Relaxed structures from a DFT study of interstitial Si at the Si core of the basal 90° Shockley partial in SiC (P63mc)

They can include metastable forms and reference structures, such as a clean host or a free molecule. Learned potentials proposed many of the starting structures, and made any amorphous part.

The defect in the dipole's cell (C448Si449, charge +1, net moment 1 μB), relaxed in r2SCAN:
897
Lattice="19.5527 -20.1928 -1.5565 17.7566 20.1928 1.5522 0 0 12.3107" pbc="T T T"
Si 8.973 -2.386 -0.185
C 8.888 -5.504 -0.065
C 17.594 -17.962 0.003
Si 19.384 -17.34 0.002
C 19.462 -15.447 -0.004
Si 15.953 -14.785 -0.004
Si 21.251 -14.824 -0.007
C 15.976 -12.898 -0.009
C 21.286 -12.922 -0.011
Si 14.213 -12.265 -0.012
Si 19.516 -12.287 -0.01
Si 24.854 -12.314 -0.02
C 14.206 -10.396 -0.015
C 19.521 -10.395 -0.011
C 24.864 -10.402 -0.016
Si 12.43 -9.786 -0.02
Si 17.743 -9.763 -0.011
Si 23.082 -9.762 -0.013
Si 28.433 -9.768 -0.021
C 12.41 -7.915 -0.023
C 17.718 -7.872 -0.011
C 23.071 -7.851 -0.011
C 28.441 -7.837 -0.019
Si 8.882 -7.352 -0.041
Si 14.169 -7.28 -0.014
Si 19.486 -7.243 -0.01
Si 24.852 -7.212 -0.013
Si 30.236 -7.216 -0.023
C 14.127 -5.405 -0.009
C 19.43 -5.353 -0.007
C 24.82 -5.301 -0.011
C 30.263 -5.3 -0.027
Si 10.642 -4.886 -0.021
Si 5.409 -4.813 -0.022
Si 15.87 -4.748 -0.006
Si 21.193 -4.712 -0.008
Si 26.609 -4.652 -0.022
Si 32.087 -4.697 -0.007
C 10.651 -3.056 -0.009
C 5.492 -2.927 -0.017
C 15.769 -2.857 0.003
C 21.073 -2.817 -0.005
C 32.17 -2.793 0.001
C 26.549 -2.72 -0.019
Si 13.984 -2.253 0.004
Si 3.793 -2.239 0.015
Si 19.252 -2.2 0
Si 24.643 -2.138 0.001
Si 30.391 -2.114 0.006
C 13.78 -0.366 0.03
C 19.029 -0.315 0.01
C 24.292 -0.257 -0.023
C 36.012 -0.302 0.017
Si 0.506 0.323 0.026
Si 32.561 0.366 0.048
C 4.06 -0.347 0.079
C 30.768 -0.234 0.088
Si 5.936 0.242 0.127
Si 11.987 0.229 0.072
Si 27.063 -0.093 1.11
Si 9.404 0.203 1.203
C 8.072 -3.028 1.363
C 8.967 2.094 1.415
C 20.244 -17.979 1.544
C 22.125 -15.466 1.534
C 16.818 -15.425 1.535
Si 23.925 -14.853 1.524
Si 18.596 -14.803 1.533
C 13.329 -12.874 1.527
C 18.628 -12.909 1.53
C 23.955 -12.941 1.521
Si 16.863 -12.275 1.529
Si 22.181 -12.298 1.527
C 11.549 -10.406 1.519
C 16.861 -10.394 1.527
C 22.19 -10.398 1.526
C 27.539 -10.413 1.518
Si 9.772 -9.804 1.512
Si 15.086 -9.771 1.525
Si 20.408 -9.763 1.528
Si 25.759 -9.762 1.522
C 9.764 -7.942 1.505
C 15.061 -7.89 1.524
C 20.388 -7.863 1.529
C 25.759 -7.839 1.526
Si 11.528 -7.323 1.521
Si 16.822 -7.255 1.528
Si 22.163 -7.232 1.529
Si 27.546 -7.199 1.522
C 6.256 -5.457 1.514
C 11.507 -5.463 1.527
C 16.769 -5.371 1.532
C 22.114 -5.334 1.531
C 27.548 -5.27 1.522
Si 8.028 -4.877 1.455
Si 13.239 -4.786 1.529
Si 18.521 -4.727 1.533
Si 23.886 -4.689 1.529
Si 29.392 -4.68 1.526
C 2.891 -2.872 1.545
C 13.164 -2.896 1.542
C 18.406 -2.834 1.54
C 23.772 -2.787 1.531
C 29.459 -2.784 1.536
Si 6.373 -2.359 1.528
Si 11.393 -2.311 1.526
Si 16.602 -2.217 1.545
Si 21.928 -2.18 1.534
C 21.686 -0.295 1.535
Si 19.88 0.328 1.541
Si 24.972 0.497 1.541
C 19.72 2.22 1.539
C 24.928 2.349 1.527
Si 5.187 2.795 1.548
Si 10.751 2.756 1.516
Si 16.147 2.822 1.546
Si 21.462 2.865 1.533
Si 26.692 2.92 1.508
C 5.252 4.696 1.537
C 10.688 4.659 1.53
C 16.065 4.713 1.54
C 21.394 4.748 1.533
C 26.68 4.798 1.522
C 31.934 4.793 1.548
Si 7.059 5.305 1.509
Si 12.468 5.315 1.538
Si 17.833 5.356 1.538
Si 23.144 5.402 1.528
Si 28.43 5.461 1.536
C 7.078 7.227 1.525
C 12.443 7.226 1.539
C 17.796 7.251 1.538
C 23.118 7.279 1.529
C 28.425 7.322 1.535
Si 10.655 7.851 1.536
Si 16.011 7.87 1.54
Si 21.34 7.887 1.534
Si 26.652 7.918 1.527
C 10.658 9.77 1.539
C 16.006 9.765 1.542
C 21.329 9.764 1.536
C 26.644 9.776 1.526
Si 14.229 10.402 1.542
Si 19.557 10.396 1.539
Si 24.867 10.384 1.53
C 24.865 12.25 1.53
C 14.251 12.31 1.546
C 19.572 12.286 1.544
Si 16.041 12.929 1.547
Si 21.347 12.898 1.54
C 21.39 14.779 1.543
Si 27.627 -2.25 1.6
Si 33.125 -2.174 1.554
C 11.152 -0.422 1.593
C 1.352 -0.318 1.562
C 16.383 -0.332 1.565
C 33.396 -0.279 1.575
Si 3.159 0.302 1.575
Si 14.562 0.285 1.587
Si 35.19 0.338 1.563
C 3.359 2.193 1.557
C 14.378 2.178 1.551
C 30.099 2.319 1.555
Si 31.884 2.913 1.556
C 16.096 14.824 1.553
Si 17.893 15.449 1.553
C 18.006 17.346 1.563
Si 16.259 17.994 1.566
Si 30.028 0.431 1.658
C 6.746 -0.524 1.762
C 28.445 -0.358 2.184
C 8.277 -0.528 2.474
Si 8.807 -2.358 2.906
Si 8.881 -7.338 3.039
C 8.877 -5.479 3.017
Si 10.616 -4.83 3.048
Si 7.943 2.717 2.973
C 7.956 4.64 3.027
C 17.593 -17.96 3.082
Si 19.383 -17.338 3.081
C 19.461 -15.446 3.074
Si 15.964 -14.772 3.073
Si 21.249 -14.822 3.071
C 15.982 -12.89 3.069
C 21.285 -12.921 3.066
Si 14.214 -12.267 3.067
Si 19.515 -12.286 3.069
Si 24.856 -12.316 3.058
C 14.208 -10.399 3.064
C 19.52 -10.395 3.068
C 24.866 -10.404 3.062
Si 12.432 -9.79 3.058
Si 17.742 -9.765 3.067
Si 23.082 -9.763 3.065
Si 28.433 -9.767 3.059
C 12.416 -7.924 3.055
C 17.718 -7.873 3.068
C 23.07 -7.853 3.067
C 28.442 -7.836 3.063
Si 14.171 -7.281 3.061
Si 19.486 -7.243 3.069
Si 24.851 -7.215 3.066
Si 30.235 -7.212 3.073
C 14.13 -5.406 3.064
C 19.431 -5.353 3.072
C 24.817 -5.306 3.068
C 30.262 -5.292 3.084
Si 5.409 -4.818 3.064
Si 15.869 -4.746 3.071
Si 21.194 -4.711 3.071
Si 26.604 -4.665 3.067
Si 32.088 -4.691 3.079
C 5.497 -2.941 3.074
C 10.573 -2.937 3.056
C 15.764 -2.854 3.079
C 21.078 -2.815 3.076
C 32.173 -2.789 3.096
C 26.535 -2.747 3.064
Si 3.787 -2.249 3.085
Si 13.974 -2.247 3.086
Si 19.257 -2.2 3.078
Si 24.645 -2.136 3.058
Si 30.392 -2.083 3.099
C 3.975 -0.351 3.118
C 13.692 -0.366 3.141
C 19.05 -0.315 3.083
C 24.294 -0.256 3.085
C 36.03 -0.302 3.104
Si 0.523 0.321 3.11
Si 17.241 0.311 3.09
Si 22.495 0.352 3.083
Si 32.612 0.378 3.131
C 6.071 2.13 3.071
C 11.66 2.119 3.087
C 17.066 2.204 3.082
C 22.35 2.244 3.075
C 32.733 2.27 3.096
C 27.551 2.385 3.109
Si 2.497 2.831 3.1
Si 13.449 2.783 3.09
Si 18.819 2.843 3.077
Si 24.069 2.93 3.078
Si 34.509 2.881 3.092
Si 29.305 3.017 3.09
C 13.375 4.681 3.079
C 18.738 4.73 3.075
C 24.032 4.796 3.072
C 29.308 4.861 3.079
Si 9.759 5.277 3.064
Si 15.154 5.336 3.08
Si 20.496 5.374 3.071
Si 25.787 5.436 3.056
Si 31.082 5.45 3.083
C 9.759 7.206 3.073
C 15.121 7.239 3.079
C 20.461 7.261 3.072
C 25.772 7.303 3.062
Si 7.979 7.858 3.067
Si 13.332 7.859 3.079
Si 18.681 7.879 3.075
Si 23.994 7.903 3.066
Si 29.313 7.927 3.074
C 13.332 9.767 3.081
C 18.672 9.765 3.078
C 23.984 9.768 3.069
Si 11.553 10.415 3.079
Si 16.898 10.399 3.08
Si 22.211 10.39 3.074
C 11.568 12.341 3.082
C 16.919 12.297 3.084
C 22.217 12.269 3.077
Si 13.367 12.949 3.086
Si 18.7 12.917 3.084
Si 23.989 12.869 3.069
C 18.755 14.807 3.089
C 13.412 14.852 3.091
Si 20.54 15.426 3.086
Si 15.225 15.466 3.093
C 15.333 17.365 3.104
Si 18.916 17.978 3.102
C 30.859 -0.208 3.176
Si 5.768 0.239 3.15
Si 11.815 0.219 3.188
Si 27.852 0.613 3.52
Si 8.339 0.212 4.295
C 8.057 -3.008 4.496
C 8.796 2.08 4.504
C 20.239 -17.978 4.62
C 22.124 -15.465 4.608
C 16.814 -15.429 4.613
Si 23.924 -14.851 4.599
Si 18.594 -14.806 4.613
C 13.327 -12.878 4.605
C 18.626 -12.911 4.609
C 23.955 -12.941 4.597
Si 16.861 -12.277 4.609
Si 22.181 -12.298 4.604
C 11.549 -10.406 4.597
C 16.86 -10.395 4.607
C 22.19 -10.398 4.605
C 27.539 -10.414 4.595
Si 9.772 -9.804 4.587
Si 15.085 -9.771 4.604
Si 20.409 -9.763 4.606
Si 25.76 -9.762 4.601
C 9.764 -7.943 4.577
C 15.06 -7.889 4.603
C 20.389 -7.862 4.607
C 25.759 -7.838 4.604
Si 11.527 -7.32 4.585
Si 16.821 -7.255 4.606
Si 22.165 -7.229 4.607
Si 27.546 -7.196 4.605
C 6.257 -5.462 4.596
C 11.505 -5.457 4.58
C 16.767 -5.371 4.609
C 22.119 -5.329 4.609
C 27.537 -5.264 4.609
Si 8.02 -4.868 4.554
Si 13.245 -4.797 4.603
Si 18.52 -4.728 4.61
Si 23.894 -4.68 4.611
Si 29.341 -4.613 4.611
C 2.894 -2.867 4.626
C 13.178 -2.918 4.614
C 18.403 -2.835 4.614
C 23.798 -2.771 4.618
C 29.335 -2.621 4.624
Si 11.412 -2.364 4.626
Si 6.377 -2.3 4.611
Si 16.603 -2.217 4.618
Si 21.937 -2.179 4.617
Si 33.142 -2.172 4.625
Si 27.375 -2.098 4.613
C 16.396 -0.332 4.624
C 21.689 -0.296 4.626
Si 14.587 0.287 4.64
Si 19.879 0.328 4.624
Si 35.197 0.339 4.646
Si 25.072 0.408 4.635
C 3.374 2.188 4.642
C 14.393 2.18 4.622
C 19.715 2.22 4.616
C 24.956 2.3 4.612
C 30.168 2.418 4.634
Si 10.682 2.684 4.599
Si 5.207 2.781 4.632
Si 16.155 2.825 4.62
Si 21.453 2.867 4.611
Si 26.657 3.016 4.606
Si 31.924 2.956 4.631
C 10.655 4.619 4.61
C 5.259 4.686 4.618
C 16.069 4.714 4.616
C 21.391 4.751 4.609
C 31.952 4.822 4.624
C 26.661 4.856 4.609
Si 7.066 5.292 4.588
Si 12.451 5.295 4.615
Si 17.836 5.358 4.614
Si 23.136 5.42 4.602
Si 28.429 5.468 4.617
C 7.081 7.219 4.603
C 12.436 7.215 4.616
C 17.798 7.252 4.615
C 23.114 7.291 4.605
C 28.427 7.327 4.614
Si 10.653 7.852 4.613
Si 16.012 7.871 4.617
Si 21.336 7.892 4.61
Si 26.65 7.92 4.603
C 10.658 9.77 4.616
C 16.007 9.765 4.619
C 21.326 9.767 4.613
C 26.642 9.777 4.602
Si 14.23 10.403 4.619
Si 19.555 10.397 4.617
Si 24.867 10.387 4.607
C 14.252 12.311 4.623
C 19.57 12.286 4.621
C 24.866 12.255 4.607
Si 16.042 12.929 4.624
Si 21.346 12.898 4.618
C 16.098 14.824 4.629
C 21.389 14.778 4.622
Si 17.895 15.449 4.63
C 18.011 17.347 4.64
Si 16.265 17.994 4.644
C 6.595 -0.404 4.692
C 1.367 -0.318 4.66
C 26.791 -0.265 4.693
C 33.416 -0.281 4.66
Si 3.187 0.297 4.678
Si 30.042 0.57 4.668
C 11.021 -0.534 4.837
C 9.481 -0.556 5.515
Si 8.973 -2.386 5.971
Si 27.728 0.566 6.004
Si 21.249 -14.825 6.149
C 15.972 -12.902 6.146
C 21.286 -12.922 6.144
Si 14.209 -12.27 6.145
Si 19.516 -12.287 6.146
Si 24.854 -12.314 6.135
C 14.205 -10.399 6.142
C 19.52 -10.396 6.145
C 24.865 -10.403 6.14
Si 12.429 -9.786 6.136
Si 17.743 -9.764 6.145
Si 23.083 -9.761 6.143
Si 28.434 -9.77 6.135
C 12.41 -7.914 6.133
C 17.717 -7.873 6.145
C 23.072 -7.85 6.145
C 28.444 -7.842 6.138
Si 8.881 -7.352 6.115
Si 14.169 -7.28 6.141
Si 19.485 -7.243 6.146
Si 24.854 -7.211 6.144
Si 30.236 -7.213 6.136
C 8.888 -5.504 6.09
C 14.127 -5.404 6.146
C 19.429 -5.353 6.148
C 24.824 -5.299 6.148
C 30.263 -5.291 6.134
Si 10.642 -4.886 6.135
Si 5.409 -4.813 6.134
Si 15.87 -4.748 6.149
Si 21.191 -4.712 6.147
Si 32.089 -4.695 6.147
C 10.651 -3.056 6.147
C 5.492 -2.927 6.138
C 21.068 -2.818 6.148
C 11.687 2.121 6.142
C 22.339 2.249 6.148
C 27.531 2.387 6.13
Si 7.955 2.721 6.092
Si 24.047 2.948 6.132
C 7.96 4.643 6.126
C 24.022 4.813 6.133
Si 9.76 5.281 6.144
Si 20.494 5.376 6.149
Si 25.771 5.467 6.137
C 20.461 7.263 6.15
C 25.766 7.324 6.143
Si 7.979 7.858 6.145
Si 23.988 7.911 6.145
C 23.981 9.774 6.146
Si 23.99 12.867 6.148
C 17.588 -17.964 6.16
Si 19.381 -17.341 6.159
C 19.461 -15.449 6.152
Si 15.947 -14.79 6.15
Si 26.614 -4.644 6.159
C 15.769 -2.857 6.157
C 32.179 -2.79 6.152
C 26.558 -2.714 6.183
Si 13.983 -2.253 6.159
Si 3.793 -2.239 6.171
Si 19.249 -2.2 6.153
Si 24.654 -2.124 6.177
Si 30.405 -2.113 6.154
C 13.78 -0.366 6.183
C 4.06 -0.347 6.235
C 19.028 -0.315 6.157
C 36.019 -0.303 6.188
C 24.323 -0.239 6.196
C 30.771 -0.226 6.194
Si 11.987 0.229 6.227
Si 0.51 0.323 6.189
Si 17.223 0.311 6.167
Si 22.506 0.358 6.171
Si 32.568 0.372 6.178
C 6.102 2.139 6.188
C 17.06 2.204 6.161
C 32.723 2.262 6.171
Si 2.493 2.833 6.175
Si 13.461 2.794 6.153
Si 18.814 2.844 6.156
Si 34.503 2.875 6.172
Si 29.298 3.007 6.165
C 13.38 4.688 6.154
C 18.736 4.73 6.153
C 29.302 4.854 6.162
Si 15.157 5.339 6.154
Si 31.078 5.444 6.161
C 9.76 7.208 6.151
C 15.123 7.24 6.155
Si 13.334 7.858 6.154
Si 18.68 7.879 6.154
Si 29.313 7.928 6.154
C 13.334 9.764 6.156
C 18.671 9.765 6.156
Si 11.556 10.41 6.156
Si 16.897 10.399 6.158
Si 22.208 10.393 6.152
C 11.575 12.33 6.16
C 16.918 12.298 6.163
C 22.216 12.271 6.155
Si 13.37 12.947 6.163
Si 18.7 12.918 6.162
C 13.419 14.849 6.168
C 18.754 14.808 6.167
Si 20.541 15.429 6.165
Si 15.23 15.464 6.17
C 15.343 17.362 6.18
Si 18.918 17.979 6.184
Si 5.936 0.242 6.283
Si 9.404 0.203 7.358
C 8.072 -3.028 7.519
Si 8.029 -4.877 7.611
Si 27.657 -2.133 7.646
C 28.211 -0.267 7.554
C 8.968 2.094 7.57
C 20.239 -17.98 7.7
C 22.124 -15.467 7.689
C 16.81 -15.432 7.689
Si 23.924 -14.853 7.679
Si 18.591 -14.807 7.688
C 13.323 -12.887 7.682
C 18.625 -12.912 7.685
C 23.955 -12.942 7.677
Si 16.86 -12.278 7.684
Si 22.181 -12.298 7.682
C 11.549 -10.407 7.675
C 16.86 -10.396 7.682
C 22.19 -10.397 7.682
C 27.54 -10.414 7.674
Si 9.772 -9.804 7.669
Si 15.085 -9.772 7.68
Si 20.408 -9.764 7.684
Si 25.76 -9.762 7.678
C 9.763 -7.942 7.661
C 15.061 -7.891 7.679
C 20.388 -7.864 7.685
C 25.761 -7.839 7.681
Si 11.528 -7.323 7.677
Si 16.821 -7.255 7.683
Si 22.163 -7.231 7.684
Si 27.55 -7.203 7.678
C 6.256 -5.457 7.67
C 11.507 -5.463 7.683
C 16.768 -5.371 7.687
C 22.111 -5.335 7.685
C 27.558 -5.284 7.677
Si 13.239 -4.786 7.684
Si 18.52 -4.727 7.688
Si 23.882 -4.686 7.683
Si 29.386 -4.668 7.688
C 2.891 -2.872 7.702
C 13.165 -2.896 7.697
C 18.403 -2.834 7.693
C 23.756 -2.789 7.68
C 29.457 -2.766 7.695
Si 6.373 -2.359 7.683
Si 11.393 -2.31 7.681
Si 16.601 -2.216 7.699
Si 21.916 -2.178 7.686
Si 33.12 -2.175 7.706
C 11.153 -0.421 7.748
C 1.353 -0.318 7.723
C 16.381 -0.331 7.717
C 21.651 -0.295 7.685
C 33.355 -0.279 7.733
Si 3.16 0.301 7.733
Si 14.561 0.285 7.74
Si 19.863 0.328 7.691
Si 35.17 0.338 7.723
Si 29.958 0.407 7.729
C 3.359 2.193 7.714
C 14.377 2.178 7.705
C 19.712 2.221 7.693
C 30.095 2.293 7.695
C 24.892 2.406 7.674
Si 5.187 2.795 7.704
Si 10.751 2.756 7.671
Si 16.147 2.822 7.7
Si 21.451 2.87 7.689
Si 31.875 2.902 7.705
Si 26.641 3.025 7.659
C 5.252 4.696 7.693
C 10.688 4.659 7.686
C 16.065 4.713 7.695
C 21.389 4.752 7.687
C 31.926 4.784 7.7
C 26.658 4.866 7.67
Si 7.059 5.305 7.664
Si 12.468 5.315 7.693
Si 17.834 5.357 7.693
Si 23.135 5.413 7.683
Si 28.425 5.469 7.695
C 7.079 7.227 7.681
C 12.444 7.225 7.694
C 17.797 7.251 7.693
C 23.114 7.288 7.685
C 28.425 7.328 7.692
Si 10.655 7.85 7.691
Si 16.011 7.87 7.695
Si 21.337 7.891 7.689
Si 26.649 7.926 7.683
C 10.659 9.769 7.695
C 16.006 9.765 7.697
C 21.327 9.767 7.691
C 26.643 9.782 7.681
Si 14.229 10.402 7.698
Si 19.556 10.397 7.695
Si 24.865 10.387 7.686
C 14.251 12.31 7.702
C 19.571 12.287 7.699
C 24.864 12.252 7.685
Si 16.041 12.929 7.703
Si 21.346 12.899 7.695
C 16.097 14.824 7.71
C 21.39 14.78 7.699
Si 17.894 15.449 7.709
C 18.008 17.346 7.72
Si 16.261 17.994 7.723
Si 25.018 0.547 7.754
C 6.747 -0.524 7.917
C 8.277 -0.528 8.629
Si 27.112 0.547 8.767
C 26.551 -2.713 9.137
Si 8.808 -2.358 9.062
Si 7.944 2.717 9.129
C 17.581 -17.963 9.235
Si 19.376 -17.34 9.235
C 19.457 -15.448 9.228
Si 15.958 -14.777 9.227
Si 21.247 -14.823 9.225
C 15.98 -12.894 9.224
C 21.284 -12.922 9.221
Si 14.212 -12.272 9.22
Si 19.514 -12.288 9.223
Si 24.856 -12.316 9.213
C 14.207 -10.402 9.218
C 19.52 -10.396 9.222
C 24.866 -10.404 9.217
Si 12.432 -9.792 9.214
Si 17.742 -9.765 9.222
Si 23.083 -9.762 9.22
Si 28.434 -9.769 9.214
C 12.417 -7.925 9.211
C 17.717 -7.874 9.222
C 23.072 -7.85 9.222
C 28.443 -7.841 9.218
Si 8.881 -7.339 9.196
Si 14.171 -7.281 9.216
Si 19.485 -7.243 9.223
Si 24.854 -7.21 9.219
Si 30.235 -7.214 9.228
C 8.877 -5.48 9.173
C 14.13 -5.406 9.219
C 19.429 -5.353 9.226
C 24.822 -5.298 9.217
C 30.261 -5.293 9.24
Si 5.409 -4.819 9.22
Si 10.616 -4.831 9.203
Si 15.869 -4.746 9.226
Si 21.191 -4.712 9.225
Si 32.084 -4.694 9.234
Si 26.612 -4.642 9.19
C 5.497 -2.941 9.23
C 10.574 -2.937 9.212
C 15.765 -2.853 9.235
C 21.07 -2.817 9.228
C 32.167 -2.788 9.249
Si 3.788 -2.249 9.241
Si 13.974 -2.247 9.242
Si 19.251 -2.199 9.232
Si 24.625 -2.123 9.194
C 19.034 -0.314 9.235
C 24.198 -0.257 9.221
Si 17.234 0.312 9.245
Si 22.45 0.352 9.229
C 6.072 2.13 9.226
C 11.66 2.119 9.242
C 17.063 2.205 9.237
C 22.33 2.248 9.23
C 32.712 2.26 9.246
C 27.504 2.351 9.163
Si 13.449 2.782 9.245
Si 18.815 2.844 9.233
Si 24.044 2.945 9.228
Si 34.495 2.872 9.246
Si 29.269 2.953 9.223
C 7.956 4.64 9.182
C 13.376 4.681 9.235
C 18.737 4.731 9.231
C 24.02 4.81 9.23
C 29.293 4.821 9.228
Si 9.759 5.277 9.22
Si 15.154 5.335 9.235
Si 20.494 5.376 9.228
Si 31.068 5.43 9.238
Si 25.77 5.462 9.213
C 9.759 7.205 9.229
C 15.121 7.239 9.234
C 20.461 7.263 9.229
C 25.765 7.32 9.22
Si 7.979 7.858 9.223
Si 13.333 7.859 9.235
Si 18.68 7.879 9.232
Si 23.988 7.909 9.224
Si 29.312 7.926 9.23
C 13.332 9.766 9.237
C 18.671 9.765 9.234
C 23.981 9.772 9.225
Si 11.554 10.415 9.234
Si 16.898 10.399 9.236
Si 22.208 10.393 9.23
C 11.569 12.341 9.238
C 16.919 12.297 9.241
C 22.216 12.271 9.233
Si 13.368 12.95 9.241
Si 18.7 12.918 9.24
Si 23.989 12.869 9.225
C 18.754 14.807 9.245
C 13.412 14.853 9.247
Si 20.54 15.427 9.242
Si 15.224 15.467 9.249
Si 30.385 -2.118 9.257
C 3.977 -0.351 9.274
C 13.693 -0.366 9.297
C 36.013 -0.303 9.259
C 30.685 -0.224 9.305
Si 5.769 0.239 9.306
Si 11.816 0.219 9.344
Si 0.515 0.321 9.266
Si 32.523 0.374 9.271
Si 2.495 2.83 9.256
C 15.329 17.368 9.259
Si 18.916 17.978 9.259
C 26.8 -0.252 10.397
Si 8.34 0.212 10.451
Si 9.773 -9.807 10.743
C 9.764 -7.945 10.733
Si 11.527 -7.321 10.741
C 11.505 -5.457 10.736
C 27.534 -5.261 10.746
Si 8.02 -4.868 10.71
C 8.058 -3.008 10.652
Si 27.364 -2.074 10.7
Si 25.056 0.391 10.72
C 8.797 2.08 10.66
C 24.948 2.29 10.745
Si 26.651 3.003 10.706
C 26.657 4.849 10.739
Si 7.066 5.291 10.744
C 20.237 -17.978 10.772
C 22.123 -15.465 10.763
C 16.813 -15.43 10.768
Si 23.923 -14.852 10.754
Si 18.593 -14.807 10.768
C 13.33 -12.877 10.761
C 18.626 -12.911 10.764
C 23.955 -12.941 10.752
Si 16.861 -12.277 10.763
Si 22.18 -12.298 10.759
C 11.55 -10.41 10.752
C 16.86 -10.395 10.761
C 22.19 -10.397 10.759
C 27.539 -10.414 10.751
Si 15.085 -9.771 10.757
Si 20.408 -9.763 10.761
Si 25.76 -9.761 10.755
C 15.06 -7.889 10.757
C 20.389 -7.862 10.762
C 25.758 -7.837 10.758
Si 16.821 -7.255 10.761
Si 22.165 -7.229 10.761
Si 27.544 -7.195 10.752
C 6.257 -5.463 10.751
C 16.767 -5.371 10.765
C 22.117 -5.331 10.762
Si 13.245 -4.797 10.758
Si 18.52 -4.727 10.766
Si 23.893 -4.681 10.758
Si 29.336 -4.615 10.764
C 2.893 -2.867 10.781
C 13.179 -2.918 10.769
C 18.404 -2.834 10.771
C 23.789 -2.778 10.758
C 29.329 -2.626 10.771
Si 11.412 -2.364 10.782
Si 6.378 -2.3 10.766
Si 16.603 -2.217 10.774
Si 21.927 -2.178 10.765
Si 33.127 -2.176 10.784
C 6.596 -0.404 10.847
C 1.366 -0.318 10.811
C 16.395 -0.331 10.782
C 21.647 -0.298 10.773
C 33.357 -0.279 10.801
Si 3.186 0.297 10.832
Si 14.587 0.287 10.797
Si 19.859 0.327 10.779
Si 35.166 0.339 10.793
C 3.373 2.187 10.797
C 14.393 2.18 10.779
C 19.71 2.221 10.774
C 30.159 2.393 10.775
Si 10.682 2.684 10.755
Si 5.207 2.78 10.787
Si 16.154 2.825 10.776
Si 21.449 2.869 10.768
Si 31.91 2.946 10.783
C 10.655 4.618 10.765
C 5.259 4.685 10.773
C 16.069 4.714 10.773
C 21.389 4.752 10.768
C 31.947 4.814 10.779
Si 12.451 5.295 10.77
Si 17.836 5.358 10.771
Si 23.136 5.417 10.765
Si 28.428 5.453 10.765
C 7.081 7.219 10.758
C 12.436 7.214 10.771
C 17.798 7.252 10.771
C 23.114 7.289 10.765
C 28.427 7.317 10.766
Si 10.653 7.851 10.768
Si 16.012 7.87 10.772
Si 21.337 7.891 10.768
Si 26.651 7.915 10.762
C 10.659 9.769 10.771
C 16.007 9.765 10.774
C 21.327 9.766 10.769
C 26.643 9.773 10.76
Si 14.23 10.403 10.775
Si 19.556 10.397 10.773
Si 24.867 10.386 10.763
C 14.252 12.311 10.778
C 19.571 12.286 10.777
C 24.866 12.254 10.762
Si 16.041 12.93 10.78
Si 21.346 12.898 10.774
C 16.097 14.825 10.785
C 21.389 14.778 10.778
Si 17.894 15.45 10.786
C 18.006 17.349 10.796
Si 16.258 17.994 10.8
Si 30.02 0.541 10.882
C 11.022 -0.534 10.993
Si 27.86 0.649 11.544
C 9.482 -0.555 11.67
C 27.556 2.403 12.208
Si 7.955 2.721 12.248
Si 17.223 0.311 12.328
Si 22.489 0.352 12.291
C 6.102 2.139 12.342
C 11.687 2.121 12.298
C 17.06 2.204 12.319
C 22.348 2.244 12.301
C 32.716 2.26 12.329
Si 2.492 2.833 12.329
Si 13.461 2.794 12.309
Si 18.815 2.843 12.314
Si 24.068 2.923 12.284
Si 34.498 2.874 12.329
Si 29.305 3.009 12.308
C 7.959 4.643 12.281
C 13.38 4.688 12.31
C 18.737 4.73 12.31
C 24.032 4.791 12.294
C 29.311 4.856 12.314
Si 9.76 5.281 12.299
Si 15.157 5.338 12.31
Si 20.495 5.374 12.307
Si 25.787 5.431 12.297
Si 31.081 5.447 12.317
C 9.759 7.208 12.306
C 15.123 7.24 12.311
C 20.461 7.262 12.307
C 25.773 7.299 12.302
Si 7.979 7.858 12.3
Si 13.334 7.858 12.309
Si 18.68 7.879 12.31
Si 23.995 7.901 12.303
Si 29.313 7.923 12.307
C 13.334 9.764 12.312
C 18.671 9.765 12.312
C 23.985 9.767 12.303
Si 11.556 10.409 12.311
Si 16.898 10.399 12.314
Si 22.211 10.389 12.307
C 11.575 12.327 12.314
C 16.918 12.298 12.318
C 22.217 12.268 12.31
Si 13.37 12.946 12.318
Si 18.7 12.918 12.317
Si 23.99 12.866 12.304
C 13.417 14.848 12.323
C 18.754 14.808 12.322
Si 20.541 15.429 12.32
Si 15.227 15.465 12.326
C 15.333 17.366 12.336
Si 18.917 17.979 12.339
